Relaxed surfaces of CsCuO (I4/mmm)

Miller indices refer to the conventional cell with roughly a = 9.7 Å, c = 6.1 Å. A slab's termination, or an adsorbate's site, needn't be the most stable one. Unless it was free, the lattice is the bulk crystal's, which may come from another functional.

A (110) slab (8 Cs, 8 Cu and 8 O atoms), relaxed in r2SCAN+rVV10:
24
Lattice="6.1305 0 0 3.0653 6.8176 0 0 0 27.2563" pbc="T T F"
Cs 6.131 2.151 8.076
Cs 3.065 4.667 8.076
Cu 3.065 0 8.391
O 3.065 1.815 8.414
O 6.131 5.003 8.414
Cu 3.065 1.8 10.227
Cu 6.131 5.017 10.227
Cu 3.065 0 12.045
O 3.065 1.814 12.044
O 6.131 5.003 12.044
Cs 6.131 2.029 12.243
Cs 3.065 4.789 12.243
Cs 3.065 2.029 15.013
Cs 6.131 4.789 15.013
Cu 0 0 15.211
O 6.131 1.814 15.212
O 3.065 5.003 15.212
Cu 6.131 1.8 17.029
Cu 3.065 5.017 17.029
O 6.131 1.815 18.842
O 3.065 5.003 18.842
Cu 0 0 18.865
Cs 3.065 2.151 19.18
Cs 6.131 4.667 19.18

A (001) slab (16 Cs, 16 Cu and 16 O atoms), relaxed in r2SCAN+rVV10:
48
Lattice="9.6415 0 0 0 9.6415 0 0 0 25.5758" pbc="T T F"
Cs 2.977 0 8.155
Cs 6.665 0 8.155
Cs 0 2.977 8.155
Cs 0 6.665 8.155
Cu 3.538 3.538 8.341
Cu 6.103 3.538 8.341
Cu 3.538 6.103 8.341
Cu 6.103 6.103 8.341
O 4.821 2.244 8.36
O 2.244 4.821 8.36
O 7.398 4.821 8.36
O 4.821 7.398 8.36
O 2.569 0 11.11
O 7.073 0 11.11
Cu 1.28 1.28 11.112
Cu 8.362 1.28 11.112
O 0 2.569 11.11
O 0 7.073 11.11
Cu 1.28 8.362 11.112
Cu 8.362 8.362 11.112
Cs 4.821 1.972 11.33
Cs 1.972 4.821 11.33
Cs 7.669 4.821 11.33
Cs 4.821 7.669 11.33
Cs 2.849 0 14.246
Cs 6.793 0 14.246
Cs 0 2.849 14.246
Cs 0 6.793 14.246
O 4.821 2.252 14.466
Cu 3.541 3.541 14.463
Cu 6.101 3.541 14.463
O 2.252 4.821 14.466
O 7.389 4.821 14.466
Cu 3.541 6.101 14.463
Cu 6.101 6.101 14.463
O 4.821 7.389 14.466
O 2.577 0 17.216
O 7.064 0 17.216
Cu 1.283 1.283 17.235
Cu 8.359 1.283 17.235
O 0 2.577 17.216
O 0 7.064 17.216
Cu 1.283 8.359 17.235
Cu 8.359 8.359 17.235
Cs 4.821 1.844 17.421
Cs 1.844 4.821 17.421
Cs 7.797 4.821 17.421
Cs 4.821 7.797 17.421

A (101) slab (16 Cs, 16 Cu and 16 O atoms), relaxed in r2SCAN+rVV10:
48
Lattice="9.6415 0 0 0 11.4255 0 0 0 26.7266" pbc="T T F"
Cs 8.027 5.684 8.21
Cs 6.436 11.397 8.21
O 9.395 3.802 9.485
O 5.067 9.515 9.485
Cs 4.483 3.417 9.804
Cs 0.338 9.129 9.804
Cu 8.127 2.64 9.996
Cu 6.336 8.352 9.996
Cu 1.065 2.785 10.193
Cu 3.756 8.497 10.193
O 6.854 1.478 10.583
O 7.608 7.191 10.583
O 2.398 1.824 10.972
O 2.423 7.537 10.972
Cu 8.192 0.472 11.328
Cu 6.27 6.185 11.328
Cu 1.133 0.659 11.539
Cu 3.688 6.372 11.539
Cs 4.615 0.015 11.816
Cs 0.206 5.728 11.816
O 4.952 5.178 12.081
O 9.51 10.891 12.081
Cs 6.795 3.202 13.224
Cs 7.667 8.914 13.224
Cs 2.846 3.377 13.503
Cs 1.975 9.09 13.503
O 4.689 1.401 14.646
O 0.131 7.114 14.646
Cs 9.436 0.851 14.91
Cs 5.026 6.563 14.91
Cu 5.953 0.207 15.187
Cu 8.509 5.919 15.187
Cu 3.372 0.394 15.399
Cu 1.449 6.107 15.399
O 7.243 4.754 15.755
O 7.219 10.467 15.755
O 2.788 5.101 16.143
O 2.033 10.814 16.143
Cu 8.577 3.794 16.534
Cu 5.886 9.507 16.534
Cu 1.515 3.939 16.73
Cu 3.306 9.652 16.73
Cs 5.159 3.162 16.923
Cs 9.304 8.875 16.923
O 0.247 2.777 17.242
O 4.574 8.489 17.242
Cs 1.615 0.895 18.517
Cs 3.206 6.608 18.517
